Relaxed structures: amorphous Ti51Bi49 oxide

A learned potential made each cell by melting and quenching, and DFT then relaxed it at 0 K.

A cell of the glass, with its volume free (Bi18O65Ti19), relaxed in r2SCAN+rVV10:
102
Lattice="11.2937 0 0 0 11.2937 0 0 0 11.2937" pbc="T T T"
Ti 9.365 1.604 0.294
O 5.89 4.815 0.337
O 2.342 8.773 0.283
O 3.586 2.417 0.42
O 8.165 3.045 0.606
Bi 4.612 9.533 0.593
O 8.855 5.805 0.655
O 0.54 6.18 0.712
O 4.821 7.364 0.827
O 7.99 0.248 1.175
Ti 3.63 3.966 1.183
O 8.961 8.915 1.344
O 10.572 1.977 1.591
Bi 2.23 7.102 1.628
Bi 1.357 10.569 1.886
O 1.966 4.144 1.997
Bi 11.166 4.553 2.169
O 6.255 9.094 2.196
Bi 6.729 6.865 2.401
O 3.531 9.966 2.536
Ti 7.072 10.666 2.548
O 0.896 8.609 2.6
O 10.653 10.898 2.816
O 4.488 3.802 2.909
O 5.615 0.355 3.023
Bi 6.621 2.622 3.069
Ti 10.35 1.409 3.426
Bi 9.893 8.972 3.585
O 8.618 1.705 3.692
O 6.836 4.718 3.73
O 1.968 0.24 3.833
O 0.342 5.929 3.793
O 5.013 6.696 3.781
O 11.252 3.024 3.941
O 8.05 7.346 4.029
O 8.065 10.247 3.954
Bi 2.401 2.828 4.101
Ti 4.01 10.927 4.054
Ti 5.125 5.041 4.42
O 3.931 1.369 4.873
O 10.657 0.615 5.175
O 6.301 2.451 5.225
Bi 1.492 7.186 5.183
O 3.348 4.455 5.277
O 3.252 9.818 5.385
Bi 10.051 4.507 5.631
Bi 7.069 8.367 5.647
O 5.499 10.795 5.564
O 0.343 9.045 5.678
Bi 8.629 0.532 5.949
O 8.998 9.198 5.931
Bi 1.261 11.087 5.912
O 1.603 2.181 6.049
Ti 5.101 1.343 6.317
O 5.513 5.195 6.267
O 8.96 2.693 6.351
O 0.025 6.525 6.631
O 8.448 5.368 6.892
O 4.786 8.031 6.882
Ti 4.423 9.879 6.907
Ti 3.931 4.618 7.134
O 2.647 6.247 7.08
Bi 7.112 3.472 7.173
O 4.628 2.905 7.348
O 11.06 3.944 7.43
O 6.782 1.171 7.537
Bi 10.273 8.758 7.544
O 4.087 0.345 7.588
Ti 1.072 2.694 7.642
O 9.924 11.016 7.731
O 7.674 7.693 7.766
O 2.989 9.318 8.058
O 6.207 9.884 8.118
Ti 3.683 7.42 8.22
O 2.354 3.825 8.251
Bi 0.907 5.712 8.526
O 0.885 1.132 8.569
Ti 8.306 6.066 8.567
O 4.46 5.687 8.765
Ti 6.704 0.173 9.146
O 9.967 6.428 9.168
Ti 10.604 0.343 9.345
O 2.057 7.478 9.345
Ti 6.784 8.473 9.325
O 7.939 4.348 9.359
O 0.382 9.886 9.357
Bi 3.524 1.51 9.623
O 4.875 8.019 9.69
Ti 2.049 9.384 9.723
O 8.381 0.412 9.838
O 8.747 8.845 9.838
O 6.989 6.643 10.004
O 5.537 1.076 10.103
O 10.29 2.053 10.107
O 2.964 10.882 10.355
O 6.69 9.869 10.634
Ti 4.946 6.196 10.65
Ti 7.676 4.608 11.144
Bi 10.12 7.387 11.242
Ti 8.595 10.115 11.233
O 10.274 11.015 11.169
O 3.384 5.387 11.277

A cell of the glass, with its volume free (Bi18O65Ti19), relaxed in r2SCAN+rVV10:
102
Lattice="11.2347 0 0 0 11.2347 0 0 0 11.2347" pbc="T T T"
O 9.761 5.375 0.013
O 4.38 4.855 0.085
Ti 2.669 4.345 0.32
Bi 5.632 6.904 0.392
Bi 10.078 8.049 0.49
Bi 2.258 1.177 0.759
O 7.096 4.994 0.788
O 4.441 0.645 0.903
O 5.125 9.219 0.889
O 0.334 2.764 1.024
O 1.212 8.472 1.008
Ti 3.187 9.089 1.084
Bi 8.326 0.22 1.531
O 3.398 7.301 1.512
O 9.175 2.402 1.592
O 3.18 2.964 1.631
O 8.176 7.491 1.76
Bi 5.759 3.647 1.864
O 1.924 5.114 1.905
O 10.843 6.59 2.09
Ti 1.405 6.853 2.077
O 9.877 9.444 2.272
O 0.506 0.581 2.369
O 2.894 10.107 2.543
Bi 8.978 5.529 2.614
Ti 10.872 2.169 2.698
O 6.903 1.446 2.853
O 4.746 5.226 2.971
O 7.227 9.917 2.969
Ti 8.489 8.674 3.25
Bi 5.218 0.042 3.289
Bi 0.752 9.899 3.278
Bi 2.92 3.805 3.647
O 9.514 1.01 3.721
O 7.062 4.034 3.682
O 1.552 7.43 3.759
O 3.985 1.778 3.92
O 0.869 2.842 3.929
Bi 4.302 7.23 3.861
Ti 8.21 2.44 4.001
O 9.78 3.606 4.001
O 8.896 6.985 4.21
O 6.198 6.735 4.69
O 9.091 9.335 5.045
O 3.077 6.001 5.108
Ti 6.225 5.012 5.21
O 0.543 10.875 5.262
Ti 0.088 3.859 5.381
O 5.541 0.191 5.547
O 4.685 3.886 5.544
O 0.097 5.702 5.49
O 7.907 2.046 5.66
Ti 1.428 7.066 5.699
O 2.511 8.766 5.73
Bi 9.717 0.066 5.828
Bi 4.14 1.746 6.092
O 1.918 3.789 6.15
O 7.606 4.875 6.301
Bi 9.249 7.537 6.317
O 0.171 8.254 6.392
O 10.497 2.974 6.687
Ti 1.43 9.853 6.654
Ti 3.364 4.925 6.754
O 5.009 5.889 6.965
O 2.616 0.047 7.189
O 2.163 6.318 7.44
Bi 8.39 3.228 7.578
O 6.001 2.133 7.701
O 7.148 7.555 7.676
Bi 6.466 11.212 7.66
O 10.975 10.874 7.824
O 8.678 9.53 7.854
O 3.654 3.75 8.196
O 8.459 0.827 8.265
Ti 6.005 6.332 8.38
O 1.902 9.215 8.414
Bi 1.462 2.519 8.57
O 9.264 5.235 8.76
Ti 2.804 10.767 9.004
Ti 9.639 10.879 9.021
O 6.536 4.654 9.111
O 4.573 0.361 9.226
Ti 7.714 8.617 9.215
Bi 2.188 7.276 9.404
Bi 5.1 2.911 9.538
O 11.215 7.133 9.501
O 6.269 9.578 9.517
O 11.015 3.36 9.613
O 4.797 7.002 9.58
O 1.579 0.626 9.695
Ti 10.814 5.362 9.77
O 7.469 6.959 10.186
O 8.381 3.17 10.339
O 1.535 5.221 10.334
O 9.016 9.529 10.322
O 2.696 2.776 10.41
Ti 8.062 4.964 10.352
O 10.034 0.809 10.586
O 3.179 9.856 10.633
Ti 5.294 10.749 10.942
Ti 10.024 2.511 11.073
O 6.837 0.362 11.193

A cell of the glass, with its volume free (Bi18O65Ti19), relaxed in r2SCAN+rVV10:
102
Lattice="11.2737 0 0 0 11.2737 0 0 0 11.2737" pbc="T T T"
O 7.103 0.824 0.177
O 4.233 5.274 0.311
O 9.047 6.397 0.271
Bi 7.634 7.949 0.287
O 4.5 2.733 0.502
O 2.029 7.682 0.475
Ti 1.036 1.091 0.727
Ti 2.902 3.586 0.693
Bi 9.003 4.269 0.834
Bi 11.178 6.988 0.811
O 10.759 9.086 0.825
O 2.341 10.966 1.045
O 10.606 1.82 1.053
Bi 5.246 0.855 1.277
O 6.223 7.3 1.72
O 2.172 2.21 1.928
O 2.682 4.603 2.337
O 7.639 4.989 2.298
Bi 5.285 5.467 2.375
O 0.352 11.271 2.435
O 9.565 7.93 2.701
Ti 10.568 9.561 2.722
O 9.197 10.913 2.702
Ti 10.244 1.389 2.865
O 8.888 2.691 2.873
Ti 2.174 10.506 2.897
O 1.262 8.931 2.984
O 3.967 10.263 2.983
O 4.002 7.274 3.091
Bi 5.505 8.831 3.38
Ti 1.994 3.291 3.456
O 6.738 0.526 3.674
O 0.365 2.257 3.769
O 6.144 3.489 3.769
Ti 7.964 3.927 3.828
Bi 2.08 7.04 4.027
O 1.984 0.127 4.532
O 3.344 2.836 4.5
Ti 8.175 11.155 4.461
O 1.085 4.622 4.632
O 9.297 5.146 4.559
O 10.443 9.418 4.616
Bi 8.932 7.512 4.689
O 9.94 0.882 4.82
O 6.12 6.333 4.894
O 7.626 9.492 5.017
Ti 0.559 0.964 5.332
Bi 5.832 2.038 5.32
O 4.68 8.667 5.362
O 10.955 6.963 5.45
O 7.792 3.114 5.64
Ti 10.929 5.158 5.694
O 1.83 8.479 5.744
O 3.256 6.322 5.96
O 7.742 0.6 6.199
Ti 5.142 7.003 6.178
Ti 0.032 9.133 6.262
Bi 2.801 4.004 6.381
O 1.11 2.254 6.459
Bi 3.479 10.131 6.477
O 0.374 10.87 6.671
O 4.945 3.427 6.908
O 9.876 4.227 6.889
O 9.657 8.687 7.022
Bi 9.162 2.039 7.116
Bi 7.857 5.033 7.2
O 6.473 7.892 7.238
O 5.441 10.853 7.207
O 0.963 5.525 7.308
Bi 7.482 9.821 7.332
Ti 2.183 7.224 7.427
O 3.651 8.356 7.778
O 5.139 6 7.98
O 0.688 8.239 7.967
O 7.718 3.181 8.345
O 9.049 6.413 8.333
O 2.752 3.58 8.666
Ti 10.146 7.726 8.662
O 3.26 11.117 8.698
Bi 1.341 1.781 8.812
Bi 4.947 3.951 8.971
O 2.567 6.316 9.038
Ti 5.529 7.705 9.012
Ti 5.063 11.134 9.091
O 5.71 1.582 9.249
O 0.047 3.497 9.199
Ti 0.954 5.037 9.243
O 8.795 0.93 9.302
O 6.124 9.518 9.292
O 9.349 8.994 9.691
O 11.224 6.535 9.909
Ti 7.403 1.947 10.018
O 6.692 6.852 10.04
O 4.195 7.925 10.37
O 0.399 0.106 10.458
Bi 2.66 9.692 10.571
O 1.971 2.211 10.847
Ti 3.074 6.494 10.861
Bi 9.619 10.818 10.882
O 7.473 3.525 10.952
O 1.775 4.912 11.001
O 4.578 10.791 10.959

A cell of the glass, with its volume free (Bi18O65Ti19), relaxed in r2SCAN+rVV10:
102
Lattice="11.1969 0 0 0 11.1969 0 0 0 11.1969" pbc="T T T"
O 7.92 6.358 0.03
Bi 10.984 3.805 0.076
O 4.391 10.554 0.13
O 1.256 8.629 0.245
O 6.569 0.906 0.383
O 8.802 3.937 0.432
Ti 2.541 9.934 0.362
O 5.413 5.133 0.468
O 0.273 6.095 0.636
Bi 5.898 7.513 0.616
O 1.783 0.319 0.856
O 4.411 2.684 0.949
Ti 2.219 6.204 1.024
O 9.048 10.849 1.144
O 3.773 7.325 1.423
O 9.874 8.164 1.526
O 2.657 4.585 1.572
Ti 8.084 5.27 1.593
Bi 2.347 2.356 1.932
O 6.507 9.363 1.881
Bi 5.534 0.105 2.027
Ti 5.179 4.084 1.994
O 0.181 3.136 2.162
Bi 9.018 1.674 2.325
O 6.868 6.661 2.348
O 2.983 9.746 2.333
O 6.985 3.86 2.369
Ti 10.806 6.98 2.494
O 9.557 5.549 2.618
O 1.536 7.103 2.594
Bi 8.575 9.526 2.73
Ti 3.16 8.127 3.001
O 7.307 0.668 3.302
O 4.709 5.436 3.268
O 10.013 0.182 3.532
O 4.492 2.994 3.6
O 4.851 8.032 3.91
Ti 6.156 6.642 4.095
O 10.59 7.617 4.175
O 9.16 2.765 4.362
Bi 11.147 3.831 4.489
Ti 3.988 4.399 4.705
Bi 7.009 2.949 4.774
O 2.263 4.187 4.837
O 2.521 7.838 4.809
O 7.458 7.794 4.77
O 1.14 10.393 4.779
O 7.055 5.179 4.911
Bi 2.883 0.373 4.974
Ti 10.812 0.24 5.107
O 0.621 1.844 5.06
O 4.224 10 5.291
Bi 6.375 10.475 5.646
O 4.716 6.25 5.703
Ti 4.105 8.083 5.812
Bi 0.663 8.271 5.844
O 10.056 9.774 5.799
Bi 8.713 6.522 5.93
O 5.528 1.158 6.246
O 4.86 3.777 6.31
O 0.143 6.175 6.327
O 5.726 8.612 6.686
O 9.793 0.774 6.825
O 7.64 2.932 6.905
O 10.617 3.796 6.884
O 2.447 0.145 7.043
Bi 2.079 2.603 7.32
Ti 5.488 5.327 7.319
O 2.946 8.457 7.326
Ti 9.383 2.515 7.382
O 7.172 6.071 7.548
O 8.904 8.15 7.536
Ti 9.349 10.096 7.477
O 7.553 10.383 7.554
Ti 5.577 2.257 7.792
Ti 0.257 5.414 7.951
O 1.811 4.546 8.32
Ti 3.088 10.124 8.329
O 4.455 6.372 8.367
Bi 6.893 8.324 8.443
O 3.865 2.218 8.554
O 4.775 10.528 8.555
O 0.73 1.847 8.718
O 5.755 4.04 8.692
O 0.954 7.131 8.767
O 6.439 1.35 9.05
Ti 2.859 7.184 9.006
O 9.178 2.732 9.122
O 10.046 5.501 9.181
O 10.044 10.122 9.174
Bi 8.045 4.67 9.611
O 1.988 10.734 9.705
O 3.34 8.634 9.856
Ti 5.73 11.125 10.131
O 7.007 9.858 10.178
Ti 1.072 1.098 10.337
Bi 3.924 3.942 10.279
Bi 8.749 0.404 10.362
O 2.774 6.007 10.457
Bi 10.748 7.803 10.451
O 1.943 2.661 10.989
O 10.645 1.45 11.091
